Relaxed structures from a DFT study of interstitial Ru in SiC (P63mc)

They can include metastable forms and reference structures, such as a clean host or a free molecule. Learned potentials proposed many of the starting structures, and made any amorphous part.

A periodic cell (C200RuSi200, charge +1, net moment 1 μB), relaxed in DD-r2SCAN (15.1% exact exchange):
401
Lattice="15.3472 0 0 -7.6736 13.291 0 0 0 20.0951" pbc="T T T"
Si 3.068 0 -0.001
Si 1.533 2.658 -0.001
Si -0.002 5.315 -0.001
Si -1.536 7.974 -0.001
C 9.203 5.203 1.832
C 7.602 7.934 1.84
C -2.956 10.699 1.833
C 6.038 10.686 1.832
C 3.073 0 1.889
C 6.155 0.014 1.876
C 9.21 0.001 1.877
C 12.267 0.011 1.877
C 15.344 0.001 1.885
C 7.67 2.641 1.876
C 10.746 2.644 1.877
C 1.533 2.657 1.884
C 4.601 2.653 1.883
C 13.811 2.658 1.883
C -0.002 5.316 1.884
C 3.064 5.314 1.884
C 6.128 5.298 1.882
C 12.276 5.313 1.885
C -4.592 7.967 1.891
C -1.533 7.978 1.889
C 1.528 7.975 1.883
C 4.582 7.975 1.882
C -6.139 10.648 1.891
C 0.02 10.64 1.876
C 3.052 10.639 1.876
Si 9.168 6.88 2.431
Si 7.472 9.817 2.431
Si -0.001 1.776 2.513
Si 3.068 1.775 2.514
Si 6.14 1.773 2.511
Si 9.209 1.766 2.51
Si 12.277 1.772 2.51
Si -1.532 4.427 2.513
Si 1.531 4.429 2.514
Si 4.593 4.42 2.513
Si 7.647 4.39 2.509
Si 10.761 4.396 2.51
Si -3.058 7.08 2.53
Si 0.001 7.086 2.514
Si 3.055 7.084 2.513
Si 6.1 7.067 2.506
Si -1.482 9.75 2.516
Si 1.536 9.748 2.511
Si 4.555 9.745 2.509
Si -4.393 9.869 2.452
Si -6.141 12.42 2.53
Si -3.041 12.449 2.516
Si 0.009 12.41 2.511
Si 3.065 12.409 2.51
Si 6.118 12.439 2.51
Ru 9.235 8.877 3.249
C 0 1.775 4.403
C 3.07 1.775 4.404
C 6.142 1.778 4.402
C 9.21 1.773 4.401
C 12.279 1.773 4.401
C -1.533 4.429 4.403
C 1.533 4.43 4.403
C 4.599 4.427 4.403
C 7.672 4.425 4.398
C 10.745 4.427 4.399
C -3.055 7.084 4.413
C 0.003 7.088 4.404
C 3.064 7.087 4.403
C 6.119 7.077 4.401
C 9.199 7.05 4.441
C 1.541 9.748 4.402
C 4.599 9.749 4.398
C -1.511 9.755 4.404
C 7.635 9.758 4.441
C -6.135 12.42 4.413
C -3.051 12.422 4.404
C 0.007 12.409 4.402
C 3.071 12.407 4.401
C 6.136 12.409 4.399
C -4.514 9.799 4.471
Si -0.005 0.009 5.03
Si 3.082 0.01 5.032
Si 6.153 0.012 5.03
Si 9.213 0.003 5.026
Si 12.274 0.004 5.027
Si -1.534 2.659 5.026
Si 1.535 2.66 5.027
Si 4.605 2.658 5.027
Si 7.676 2.654 5.027
Si 10.745 2.653 5.027
Si -3.064 5.308 5.03
Si 0.001 5.316 5.027
Si 3.066 5.315 5.026
Si 6.132 5.305 5.027
Si 9.209 5.292 5.033
Si -1.52 7.981 5.032
Si 1.535 7.976 5.027
Si 4.59 7.975 5.027
Si 0.017 10.64 5.03
Si 3.067 10.637 5.027
Si 6.118 10.646 5.033
Si 7.617 7.942 5.082
Si -4.549 7.966 5.08
Si -6.119 10.686 5.08
Si -3.014 10.665 5.055
C 0 0.001 6.911
C 3.075 0.002 6.912
C 6.146 0.005 6.913
C 9.212 0.002 6.909
C 12.279 0.002 6.909
C -1.534 2.659 6.909
C 1.536 2.659 6.909
C 4.606 2.659 6.909
C 7.676 2.66 6.909
C 10.745 2.659 6.909
C -3.069 5.316 6.911
C 0.001 5.318 6.909
C 3.069 5.317 6.909
C 6.139 5.315 6.909
C 9.209 5.313 6.912
C -4.598 7.977 6.935
C -1.531 7.979 6.912
C 1.536 7.976 6.909
C 4.603 7.976 6.909
C 7.668 7.972 6.937
C -6.134 10.637 6.935
C -3.048 10.646 6.93
C 0.008 10.637 6.913
C 3.072 10.635 6.909
C 6.136 10.636 6.912
Si 1.537 0.888 7.541
Si 4.61 0.889 7.543
Si 7.679 0.889 7.542
Si 10.745 0.888 7.54
Si 13.813 0.889 7.541
Si 0.001 3.545 7.539
Si 3.07 3.545 7.539
Si 6.14 3.543 7.54
Si 9.21 3.54 7.543
Si 12.28 3.544 7.541
Si -1.532 6.204 7.541
Si 1.535 6.203 7.539
Si 4.603 6.202 7.539
Si 10.745 6.196 7.549
Si 0.005 8.865 7.542
Si 3.068 8.863 7.54
Si 1.54 11.522 7.542
Si 4.602 11.523 7.543
Si 7.669 11.525 7.549
Si 7.672 6.192 7.551
Si -3.056 8.87 7.553
Si 6.129 8.865 7.551
Si 9.209 8.861 7.554
Si -4.589 11.526 7.553
Si -1.519 11.528 7.554
C 1.536 0.886 9.428
C 4.607 0.887 9.43
C 7.677 0.888 9.429
C 10.745 0.888 9.428
C 13.814 0.887 9.428
C 0.001 3.545 9.427
C 3.07 3.545 9.427
C 6.14 3.544 9.428
C 9.21 3.544 9.429
C 12.279 3.545 9.428
C -1.534 6.204 9.428
C 1.535 6.203 9.427
C 4.605 6.203 9.427
C 7.674 6.2 9.434
C 10.744 6.202 9.433
C -3.066 8.864 9.436
C 0.002 8.863 9.43
C 3.07 8.862 9.428
C 6.137 8.863 9.434
C 9.209 8.861 9.435
C -4.6 11.521 9.436
C -1.528 11.523 9.437
C 1.538 11.521 9.429
C 4.605 11.521 9.429
C 7.673 11.52 9.433
Si 9.211 0.002 10.05
Si 12.279 0.002 10.05
Si -1.533 2.659 10.049
Si 1.536 2.659 10.049
Si 4.604 2.659 10.05
Si 10.745 2.659 10.05
Si 0.001 5.317 10.049
Si 3.069 5.317 10.049
Si 1.535 7.975 10.05
Si 0.001 0.003 10.052
Si 3.072 0.003 10.053
Si 6.142 0.004 10.054
Si 7.675 2.659 10.05
Si -3.067 5.316 10.052
Si 6.137 5.315 10.052
Si 9.209 5.315 10.054
Si -4.602 7.975 10.054
Si -1.531 7.975 10.053
Si 4.602 7.974 10.052
Si 7.672 7.974 10.053
Si -6.138 10.635 10.054
Si -3.064 10.636 10.056
Si 0.005 10.635 10.054
Si 3.07 10.634 10.05
Si 6.138 10.635 10.054
C 0.001 0.001 11.933
C 3.07 0.001 11.935
C 6.139 0.002 11.934
C 9.209 0.001 11.932
C 12.278 0.001 11.931
C -1.534 2.659 11.932
C 1.535 2.659 11.932
C 4.603 2.659 11.932
C 7.674 2.659 11.932
C 10.744 2.659 11.931
C -3.068 5.317 11.933
C 0 5.317 11.932
C 3.069 5.316 11.932
C 6.138 5.316 11.933
C 9.209 5.317 11.934
C -4.604 7.975 11.935
C -1.534 7.975 11.935
C 1.535 7.974 11.932
C 4.603 7.974 11.933
C 7.673 7.975 11.934
C -6.138 10.634 11.935
C -3.068 10.634 11.936
C 0.002 10.633 11.934
C 3.07 10.633 11.932
C 6.139 10.633 11.934
Si 0 1.773 12.561
Si 3.069 1.773 12.561
Si 6.138 1.774 12.56
Si 9.209 1.773 12.559
Si 12.279 1.773 12.558
Si -1.534 4.431 12.561
Si 1.534 4.43 12.561
Si 4.603 4.43 12.56
Si 7.673 4.431 12.56
Si 10.744 4.43 12.56
Si -3.069 7.089 12.562
Si 0 7.088 12.561
Si 3.068 7.088 12.56
Si 6.137 7.088 12.561
Si 9.208 7.089 12.561
Si -4.603 9.747 12.562
Si -1.533 9.747 12.562
Si 1.536 9.746 12.56
Si 4.604 9.747 12.56
Si 7.673 9.747 12.561
Si -6.139 12.406 12.562
Si -3.069 12.406 12.562
Si 0.001 12.406 12.56
Si 3.07 12.405 12.559
Si 6.139 12.406 12.56
C 6.137 1.773 14.447
C 9.208 1.773 14.447
C 12.278 1.773 14.446
C 4.601 4.429 14.449
C 7.672 4.43 14.449
C 10.743 4.43 14.449
C 3.067 7.087 14.449
C 6.137 7.088 14.45
C 1.534 9.745 14.447
C 4.603 9.746 14.449
C 0 12.405 14.448
C 3.069 12.405 14.447
C 6.139 12.406 14.449
C -0.001 1.772 14.45
C 3.068 1.772 14.451
C -1.535 4.43 14.45
C 1.533 4.43 14.451
C -3.07 7.089 14.452
C -0.001 7.088 14.451
C 9.207 7.088 14.451
C -4.605 9.747 14.452
C -1.535 9.746 14.451
C 7.673 9.746 14.451
C -6.14 12.405 14.452
C -3.071 12.405 14.451
Si -0.001 0.001 15.069
Si 3.068 0 15.07
Si 6.138 0.002 15.065
Si 9.208 0 15.065
Si 12.277 0.002 15.064
Si -1.535 2.658 15.069
Si 1.534 2.658 15.071
Si 4.602 2.658 15.069
Si 7.672 2.658 15.064
Si 10.744 2.657 15.064
Si -3.07 5.316 15.069
Si -0.001 5.316 15.071
Si 3.067 5.316 15.07
Si 6.136 5.315 15.067
Si 9.208 5.315 15.066
Si -4.605 7.974 15.069
Si -1.536 7.974 15.07
Si 1.533 7.974 15.069
Si 4.601 7.973 15.067
Si 7.671 7.974 15.067
Si -6.14 10.632 15.069
Si -3.07 10.633 15.069
Si 0.001 10.632 15.065
Si 3.068 10.632 15.064
Si 6.137 10.634 15.066
C 6.138 0.002 16.948
C 9.208 0 16.949
C 12.277 0.003 16.947
C 7.67 2.656 16.947
C 10.744 2.656 16.947
C 0.001 10.631 16.948
C 3.066 10.631 16.947
C -0.001 0 16.954
C 3.067 -0.001 16.956
C -1.536 2.658 16.954
C 1.533 2.657 16.956
C 4.601 2.656 16.954
C -3.07 5.316 16.954
C -0.002 5.316 16.956
C 3.066 5.315 16.955
C 6.134 5.313 16.951
C 9.208 5.313 16.951
C -1.537 7.974 16.956
C 1.531 7.974 16.954
C 4.599 7.972 16.951
C 7.669 7.972 16.953
C 10.74 7.974 16.956
C -3.07 10.633 16.956
C 6.135 10.634 16.951
C 9.206 10.631 16.956
Si 1.533 0.886 17.582
Si 4.603 0.885 17.579
Si 7.673 0.885 17.574
Si 10.742 0.886 17.574
Si 13.811 0.886 17.579
Si -0.001 3.544 17.582
Si 3.067 3.543 17.582
Si 6.136 3.541 17.577
Si 9.207 3.535 17.566
Si 12.277 3.543 17.579
Si -1.536 6.202 17.582
Si 1.532 6.202 17.582
Si 4.6 6.201 17.579
Si 7.668 6.195 17.57
Si 10.742 6.2 17.577
Si -3.071 8.859 17.579
Si -0.002 8.861 17.579
Si 3.065 8.86 17.577
Si 6.13 8.86 17.57
Si 9.203 8.858 17.578
Si -4.607 11.519 17.579
Si -1.529 11.523 17.567
Si 1.533 11.519 17.574
Si 4.595 11.523 17.566
Si 7.671 11.52 17.577
C 1.533 0.884 19.475
C 4.603 0.882 19.472
C 7.674 0.884 19.464
C 10.741 0.885 19.465
C 13.811 0.885 19.472
C -0.002 3.544 19.474
C 3.067 3.542 19.474
C 6.136 3.538 19.47
C 9.207 3.525 19.452
C 12.276 3.544 19.472
C -1.538 6.203 19.475
C 1.532 6.202 19.474
C 4.601 6.201 19.473
C 7.668 6.187 19.459
C 10.739 6.2 19.472
C -3.074 8.862 19.476
C -0.004 8.862 19.472
C 3.062 8.861 19.47
C 6.123 8.864 19.459
C 9.193 8.852 19.475
C -4.606 11.515 19.476
C -1.52 11.528 19.452
C 1.533 11.521 19.464
C 4.587 11.528 19.452
C 7.669 11.517 19.472
Si 9.204 5.287 20.045
Si -3.046 10.647 20.049
Si 6.111 10.644 20.045
Si 6.143 0.004 20.085
Si 9.208 0 20.086
Si 12.272 0.004 20.085
Si 15.345 0.001 20.092
Si -1.536 2.658 20.092
Si 4.601 2.655 20.092
Si 7.67 2.651 20.083
Si 10.744 2.652 20.085
Si 3.065 5.314 20.093
Si 6.131 5.308 20.089
Si 12.277 5.314 20.092
Si 1.53 7.974 20.092
Si 4.593 7.973 20.089
Si 7.648 7.96 20.065
Si 10.73 7.977 20.086
Si 0.006 10.635 20.085
Si 3.061 10.634 20.083
Si 9.204 10.621 20.086

A periodic cell (C200RuSi200, charge -1, net moment 1 μB), relaxed in DD-r2SCAN (15.1% exact exchange):
401
Lattice="15.3472 0 0 -7.6736 13.291 0 0 0 20.0951" pbc="T T T"
Si 12.275 0 -0.001
Si -0.003 5.316 -0.002
Si 12.276 5.316 0
Si -1.536 7.973 0
Si 1.532 7.973 -0.001
Si 4.602 7.972 0.001
Si 7.672 7.972 0.001
Si 10.742 7.973 0
Si 3.067 10.632 0
Si 6.137 10.631 0.001
C 4.588 2.661 1.848
C -1.539 13.275 1.846
C 1.521 2.659 1.864
C 7.678 2.663 1.852
C 10.742 2.659 1.876
C 13.807 2.658 1.879
C -0.004 5.315 1.882
C 3.061 5.318 1.871
C 6.136 5.317 1.87
C 9.209 5.317 1.875
C 12.276 5.315 1.883
C -1.537 7.972 1.883
C 1.531 7.973 1.882
C 4.602 7.972 1.883
C 7.671 7.971 1.883
C 10.741 7.972 1.882
C -3.073 10.626 1.874
C -0.002 10.627 1.875
C 3.067 10.631 1.883
C 6.135 10.63 1.882
C 9.204 10.628 1.879
C -4.612 13.281 1.859
C 1.534 13.289 1.871
C 4.6 13.29 1.881
C 7.668 13.289 1.878
Si -0.006 1.77 2.507
Si 3.052 1.761 2.478
Si 6.134 1.766 2.455
Si 9.206 1.77 2.5
Si 12.273 1.771 2.511
Si -1.538 4.429 2.513
Si 1.532 4.427 2.508
Si 4.598 4.433 2.491
Si 7.672 4.432 2.497
Si 10.74 4.429 2.512
Si -3.071 7.087 2.514
Si -0.002 7.087 2.513
Si 3.065 7.086 2.512
Si 6.136 7.083 2.516
Si 9.207 7.087 2.513
Si -4.607 9.744 2.511
Si -1.537 9.746 2.511
Si 1.531 9.744 2.512
Si 4.601 9.744 2.513
Si 7.67 9.743 2.512
Si -6.144 12.401 2.507
Si -3.077 12.401 2.494
Si -0.001 12.402 2.497
Si 3.064 12.404 2.512
Si 6.134 12.403 2.511
C 6.128 1.718 4.247
C 3.015 1.75 4.345
C -0.016 1.768 4.395
C 9.227 1.768 4.385
C 12.277 1.77 4.399
C -1.537 4.429 4.403
C 1.53 4.427 4.401
C 10.744 4.431 4.404
C 4.586 4.459 4.373
C 7.684 4.456 4.382
C -3.07 7.087 4.404
C -0.002 7.086 4.403
C 3.064 7.09 4.401
C 6.137 7.079 4.406
C 9.21 7.092 4.402
C -4.61 9.74 4.399
C -1.537 9.743 4.402
C 1.535 9.74 4.4
C 4.601 9.743 4.402
C 7.668 9.742 4.399
C -6.149 12.397 4.395
C -3.095 12.38 4.379
C 0.016 12.381 4.382
C 3.065 12.404 4.401
C 6.132 12.401 4.399
Si 4.508 2.693 4.932
Si 9.198 0.003 5.024
Si 1.516 2.651 5.022
Si 7.724 2.699 4.979
Si 10.75 2.659 5.031
Si 13.807 2.655 5.023
Si -3.069 5.316 5.027
Si -0.001 5.314 5.026
Si 3.061 5.321 5.028
Si 6.137 5.293 5.034
Si 9.215 5.324 5.032
Si -1.535 7.973 5.026
Si 1.534 7.973 5.024
Si 4.603 7.968 5.025
Si 7.671 7.971 5.023
Si 10.741 7.975 5.025
Si -3.078 10.622 5.028
Si 0.003 10.622 5.029
Si 3.067 10.631 5.023
Si 6.135 10.63 5.022
Si 9.202 10.628 5.021
Si -1.54 13.22 4.968
Si -4.612 13.286 5.016
Si 4.599 13.289 5.023
Si 7.667 13.287 5.02
Ru 6.07 1.934 6.406
C 4.231 2.569 6.842
C 1.468 2.657 6.908
C 10.798 2.667 6.915
C 13.809 2.656 6.907
C -3.059 5.321 6.913
C -0.002 5.319 6.911
C 3.057 5.338 6.915
C 6.161 5.38 6.921
C 9.241 5.35 6.918
C -4.599 7.98 6.909
C -1.532 7.971 6.911
C 1.536 7.974 6.909
C 4.603 7.977 6.911
C 7.682 7.991 6.908
C -3.08 10.604 6.912
C 0.01 10.604 6.913
C 3.071 10.628 6.908
C 6.135 10.631 6.907
C 9.197 10.619 6.906
C -1.542 13.13 6.911
C -4.658 13.238 6.901
C 1.555 13.278 6.908
C 4.605 13.289 6.908
C 7.659 13.285 6.905
C 7.91 2.716 6.952
Si 1.517 0.883 7.531
Si 10.752 0.894 7.537
Si 13.808 0.884 7.533
Si -0.025 3.544 7.537
Si 12.301 3.547 7.54
Si -1.53 6.205 7.538
Si 1.532 6.212 7.538
Si 4.602 6.207 7.547
Si 7.701 6.235 7.544
Si 10.761 6.22 7.54
Si -3.069 8.852 7.538
Si 0.007 8.851 7.538
Si 3.071 8.86 7.535
Si 6.139 8.861 7.535
Si 9.211 8.863 7.535
Si -4.616 11.491 7.533
Si -1.534 11.472 7.547
Si 1.534 11.509 7.535
Si 4.602 11.518 7.534
Si 7.669 11.515 7.533
Si 4.507 0.811 7.604
Si 7.73 0.863 7.599
Si 2.98 3.568 7.55
Si 9.302 3.583 7.564
Si 6.358 3.688 7.641
C 1.533 0.888 9.429
C 10.746 0.891 9.433
C 13.813 0.888 9.428
C -0.003 3.548 9.43
C 12.291 3.549 9.433
C 3.051 3.562 9.441
C -1.53 6.205 9.43
C 1.534 6.208 9.431
C 4.607 6.206 9.439
C 7.687 6.213 9.439
C 10.755 6.212 9.433
C -3.067 8.858 9.431
C 0.004 8.857 9.431
C 3.071 8.862 9.429
C 6.141 8.863 9.429
C 9.213 8.864 9.429
C -4.604 11.516 9.431
C -1.533 11.498 9.441
C 1.536 11.519 9.431
C 4.605 11.52 9.427
C 7.674 11.52 9.426
C 4.591 0.877 9.463
C 7.684 0.884 9.464
C 6.164 3.581 9.481
C 9.249 3.565 9.455
Si 0 0.002 10.046
Si 12.279 0.002 10.047
Si 4.603 2.67 10.027
Si 0.002 5.318 10.049
Si -1.532 7.975 10.049
Si 1.536 7.976 10.05
Si 4.605 7.979 10.05
Si -6.137 10.634 10.048
Si 3.07 10.634 10.047
Si 6.14 10.635 10.046
Si -1.535 13.281 10.046
Si -1.53 2.66 10.051
Si 1.531 2.662 10.052
Si 7.702 2.669 10.058
Si 10.76 2.664 10.061
Si -3.062 5.32 10.051
Si 3.067 5.323 10.056
Si 6.149 5.342 10.08
Si 9.224 5.327 10.061
Si -4.599 7.978 10.051
Si 7.68 7.982 10.052
Si -3.068 10.628 10.052
Si 0.002 10.628 10.053
Si -4.614 13.286 10.064
Si 1.543 13.289 10.062
C 0 0 11.933
C 9.215 -0.001 11.943
C 12.28 0 11.934
C -1.532 2.658 11.937
C 1.534 2.659 11.937
C 4.607 2.665 11.925
C 7.684 2.663 11.943
C 10.753 2.658 11.944
C -3.066 5.319 11.936
C 0.002 5.318 11.934
C 3.071 5.323 11.94
C 9.214 5.325 11.944
C -4.603 7.978 11.937
C -1.533 7.976 11.935
C 1.537 7.977 11.935
C 4.606 7.979 11.936
C 7.676 7.981 11.938
C -6.139 10.635 11.935
C -3.071 10.632 11.938
C 0.004 10.632 11.938
C 3.072 10.634 11.934
C 6.14 10.635 11.933
C -4.609 13.289 11.944
C -1.533 13.289 11.936
C 6.143 5.331 11.954
Si 0.002 1.772 12.562
Si 3.073 1.776 12.557
Si 6.141 1.775 12.553
Si 9.215 1.773 12.567
Si 12.283 1.771 12.565
Si -1.532 4.431 12.562
Si 1.537 4.432 12.561
Si 4.606 4.434 12.561
Si 7.679 4.435 12.567
Si 10.747 4.432 12.565
Si -3.068 7.091 12.562
Si 0.002 7.09 12.561
Si 3.072 7.093 12.564
Si 6.141 7.099 12.571
Si 9.21 7.094 12.566
Si -4.604 9.749 12.563
Si -1.533 9.748 12.561
Si 1.537 9.748 12.562
Si 4.605 9.75 12.561
Si 7.674 9.751 12.562
Si -6.141 12.405 12.565
Si -3.069 12.406 12.562
Si 0.002 12.406 12.562
Si 3.074 12.405 12.565
Si 6.14 12.406 12.56
C 3.07 1.774 14.448
C 6.14 1.774 14.446
C 0 1.771 14.451
C 9.212 1.772 14.454
C 12.281 1.771 14.454
C -1.534 4.431 14.452
C 1.535 4.432 14.451
C 4.605 4.433 14.451
C 7.676 4.433 14.455
C 10.745 4.432 14.454
C -3.069 7.09 14.452
C 0.001 7.09 14.451
C 3.071 7.092 14.453
C 6.14 7.095 14.458
C 9.208 7.092 14.455
C -4.605 9.748 14.452
C -1.534 9.747 14.451
C 1.537 9.747 14.452
C 4.605 9.749 14.452
C 7.673 9.749 14.452
C -6.141 12.405 14.453
C -3.07 12.405 14.451
C 0.002 12.405 14.451
C 3.072 12.404 14.454
C 6.139 12.405 14.451
Si -0.001 0 15.072
Si 3.069 0.001 15.068
Si 6.139 0.001 15.067
Si 9.21 0 15.071
Si 12.279 0 15.073
Si -1.534 2.658 15.072
Si 1.535 2.658 15.068
Si 4.605 2.659 15.067
Si 7.675 2.659 15.069
Si 10.746 2.658 15.072
Si -3.068 5.317 15.072
Si 0.001 5.317 15.07
Si 3.07 5.318 15.069
Si 6.139 5.319 15.071
Si 9.21 5.319 15.072
Si -4.604 7.976 15.073
Si -1.534 7.976 15.071
Si 1.536 7.976 15.072
Si 4.604 7.978 15.074
Si 7.674 7.978 15.075
Si -6.14 10.633 15.072
Si -3.07 10.633 15.069
Si 0.001 10.633 15.069
Si 3.071 10.633 15.073
Si 6.139 10.634 15.073
C 3.067 -0.001 16.949
C 6.138 -0.001 16.948
C 1.532 2.658 16.949
C 4.603 2.659 16.948
C 7.674 2.659 16.95
C 9.209 -0.001 16.953
C 12.278 -0.001 16.956
C 15.345 -0.001 16.954
C -1.536 2.658 16.954
C 10.744 2.658 16.953
C -3.069 5.317 16.955
C -0.001 5.317 16.953
C 3.068 5.319 16.951
C 6.138 5.318 16.952
C 9.209 5.318 16.953
C -4.605 7.975 16.955
C -1.535 7.974 16.954
C 1.534 7.975 16.954
C 4.603 7.976 16.957
C 7.673 7.976 16.957
C -3.071 10.631 16.95
C 0.001 10.631 16.951
C 3.069 10.632 16.956
C 6.138 10.633 16.956
C 9.206 10.632 16.955
Si 1.533 0.886 17.579
Si 4.603 0.885 17.575
Si 7.673 0.886 17.577
Si 10.743 0.886 17.582
Si 13.811 0.886 17.584
Si -0.002 3.545 17.58
Si 3.066 3.545 17.575
Si 6.138 3.545 17.576
Si 9.21 3.545 17.578
Si 12.277 3.545 17.583
Si -1.535 6.203 17.584
Si 1.533 6.203 17.581
Si 4.603 6.203 17.582
Si 7.673 6.203 17.582
Si 10.743 6.203 17.583
Si -3.07 8.86 17.582
Si -0.001 8.86 17.582
Si 3.068 8.861 17.585
Si 6.138 8.861 17.586
Si 9.208 8.86 17.585
Si -4.605 11.517 17.579
Si -1.536 11.516 17.575
Si 1.534 11.518 17.582
Si 4.603 11.519 17.585
Si 7.672 11.518 17.584
C 1.53 0.885 19.465
C 4.6 0.884 19.458
C 7.672 0.884 19.461
C 10.742 0.886 19.469
C 13.81 0.886 19.472
C -0.006 3.546 19.466
C 3.061 3.547 19.457
C 6.136 3.545 19.46
C 9.211 3.546 19.461
C 12.277 3.545 19.47
C -1.537 6.202 19.472
C 1.53 6.203 19.468
C 4.601 6.202 19.469
C 7.673 6.202 19.469
C 10.743 6.202 19.471
C -3.071 8.857 19.47
C -0.002 8.858 19.47
C 3.067 8.86 19.474
C 6.137 8.859 19.474
C 9.207 8.858 19.473
C -4.606 11.513 19.464
C -1.537 11.51 19.458
C 1.533 11.516 19.469
C 4.602 11.518 19.473
C 7.671 11.517 19.472
Si 9.206 -0.001 20.088
Si 15.345 -0.001 20.092
Si 1.528 2.66 20.083
Si 4.595 2.66 20.075
Si 7.676 2.661 20.078
Si 10.742 2.659 20.091
Si 13.809 2.659 20.093
Si 3.064 5.316 20.087
Si 6.137 5.315 20.087
Si 9.209 5.316 20.09
Si -3.071 10.629 20.088
Si -0.003 10.629 20.09
Si 9.207 10.63 20.093
Si -4.607 13.287 20.08
Si -1.538 13.282 20.075
